Relaxed crystal structures

Ag6Be3SnMoSiTe12 (Cm), relaxed in r2SCAN+rVV10:
{"group": "Cm", "cell": {"a": 21.258, "b": 8.434, "c": 7.72, "beta": 94.33}, "sites": [["Mo", "2a", 0.0015, 0, 0.013], ["Si", "2a", 0.3342, 0, 0.6627], ["Sn", "2a", 0.6655, 0, 0.3323], ["Be", "2a", 0.1719, 0, 0.3381], ["Be", "2a", 0.4983, 0, -0.0078], ["Be", "2a", 0.8319, 0, 0.6697], ["Ag", "4b", 0, 0.2463, 0.5043], ["Ag", "4b", 0.3365, 0.2491, 0.1651], ["Ag", "4b", 0.6649, 0.2562, 0.8313], ["Te", "2a", 0.0548, 0, 0.3338], ["Te", "2a", 0.8772, 0, 0.9755], ["Te", "4b", 0.0368, 0.2579, 0.8543], ["Te", "2a", 0.3811, 0, 0.9779], ["Te", "2a", 0.2135, 0, 0.6442], ["Te", "4b", 0.3706, 0.2565, 0.5177], ["Te", "2a", 0.7167, 0, 0.6772], ["Te", "2a", 0.5331, 0, 0.3071], ["Te", "4b", 0.708, 0.2733, 0.1741]]}

Ag8Be4Sn2TaMoTe16 (P1), relaxed in r2SCAN+rVV10:
{"group": "P1", "cell": {"a": 12.067, "b": 12.117, "c": 7.715, "alpha": 66.72, "beta": 67, "gamma": 90.01}, "sites": [["Mo", "1a", -0.0006, -0.0003, 0.0003], ["Ta", "1a", 0.4995, 0, -0.0005], ["Sn", "1a", -0.001, 0.5004, 0.0001], ["Sn", "1a", 0.4989, 0.4996, 0.0005], ["Be", "1a", 0.2465, 0.2511, 0.0032], ["Be", "1a", 0.7512, 0.2522, -0.0003], ["Be", "1a", 0.2479, 0.7487, -0.0013], ["Be", "1a", 0.7511, 0.7485, -0.0001], ["Ag", "1a", 0.8766, 0.1216, 0.5078], ["Ag", "1a", 0.3773, 0.1182, 0.5074], ["Ag", "1a", 0.8741, 0.6298, 0.4964], ["Ag", "1a", 0.3751, 0.6294, 0.4951], ["Ag", "1a", 0.131, 0.8814, 0.4918], ["Ag", "1a", 0.6293, 0.8797, 0.4936], ["Ag", "1a", 0.1228, 0.3711, 0.5043], ["Ag", "1a", 0.6215, 0.3694, 0.5056], ["Te", "1a", 0.0725, 0.0753, 0.2225], ["Te", "1a", 0.8132, 0.8151, 0.2209], ["Te", "1a", 0.1842, 0.9245, 0.7787], ["Te", "1a", 0.9241, 0.1854, 0.7804], ["Te", "1a", 0.577, 0.0782, 0.2187], ["Te", "1a", 0.3111, 0.813, 0.2189], ["Te", "1a", 0.6868, 0.9223, 0.7798], ["Te", "1a", 0.4194, 0.1865, 0.7824], ["Te", "1a", 0.0767, 0.5761, 0.2395], ["Te", "1a", 0.8041, 0.3013, 0.2405], ["Te", "1a", 0.1963, 0.4241, 0.762], ["Te", "1a", 0.925, 0.6996, 0.7593], ["Te", "1a", 0.5775, 0.5761, 0.2393], ["Te", "1a", 0.3038, 0.2999, 0.2424], ["Te", "1a", 0.6969, 0.4239, 0.7601], ["Te", "1a", 0.424, 0.6993, 0.7594]]}

Ag6Be2GaSn2MoTe12 (Fmm2), relaxed in r2SCAN+rVV10:
{"group": "Fmm2", "cell": {"a": 8.605, "b": 26.109, "c": 12.853}, "sites": [["Mo", "4a", 0, 0, 0.0012], ["Be", "8c", 0, 0.3368, -0.0014], ["Ga", "4a", 0, 0, 0.5067], ["Sn", "8c", 0, 0.33, 0.506], ["Ag", "16e", 0.2654, 0.0852, 0.2543], ["Ag", "8b", 0.25, 0.25, 0.2488], ["Te", "8c", 0, 0.0756, 0.13], ["Te", "8d", 0.2475, 0, 0.8838], ["Te", "8c", 0, 0.4134, 0.1118], ["Te", "8c", 0, 0.263, 0.1186], ["Te", "16e", 0.2267, 0.3326, 0.8815]]}

Ag6Be3Sn2MoTe11Cl (Cm), relaxed in r2SCAN+rVV10:
{"group": "Cm", "cell": {"a": 21.245, "b": 8.441, "c": 7.809, "beta": 92.01}, "sites": [["Mo", "2a", -0.0086, 0, 0.0581], ["Sn", "2a", 0.3345, 0, 0.6583], ["Sn", "2a", 0.6667, 0, 0.3367], ["Be", "2a", 0.1644, 0, 0.3352], ["Be", "2a", 0.4978, 0, 0.0091], ["Be", "2a", 0.8292, 0, 0.6546], ["Ag", "4b", 0.0024, 0.2733, 0.55], ["Ag", "4b", 0.3373, 0.265, 0.1634], ["Ag", "4b", 0.664, 0.2539, 0.8424], ["Cl", "2a", 0.067, 0, 0.3305], ["Te", "2a", 0.8726, 0, 0.9474], ["Te", "4b", 0.0362, 0.2512, 0.8851], ["Te", "2a", 0.3818, 0, 0.0021], ["Te", "2a", 0.2021, 0, 0.6393], ["Te", "4b", 0.3761, 0.2812, 0.499], ["Te", "2a", 0.7145, 0, 0.6742], ["Te", "2a", 0.5348, 0, 0.3224], ["Te", "4b", 0.7083, 0.2742, 0.1766]]}

Ag6Be3Sn2MoTe11Br (Cm), relaxed in r2SCAN+rVV10:
{"group": "Cm", "cell": {"a": 21.288, "b": 8.463, "c": 7.801, "beta": 91.36}, "sites": [["Mo", "2a", 0.988, 0, 0.0505], ["Sn", "2a", 0.3361, 0, 0.6586], ["Sn", "2a", 0.6654, 0, 0.3371], ["Be", "2a", 0.1695, 0, 0.3403], ["Be", "2a", 0.4981, 0, 0.0088], ["Be", "2a", 0.8276, 0, 0.6497], ["Ag", "4b", 0.003, 0.2673, 0.5467], ["Ag", "4b", 0.3376, 0.2655, 0.1625], ["Ag", "4b", 0.6634, 0.2544, 0.844], ["Br", "2a", 0.0628, 0, 0.3424], ["Te", "2a", 0.8699, 0, 0.9421], ["Te", "4b", 0.0356, 0.2514, 0.8828], ["Te", "2a", 0.3821, 0, 0.0022], ["Te", "2a", 0.2041, 0, 0.6431], ["Te", "4b", 0.3763, 0.2813, 0.4971], ["Te", "2a", 0.7132, 0, 0.6734], ["Te", "2a", 0.5339, 0, 0.322], ["Te", "4b", 0.7087, 0.2731, 0.1764]]}
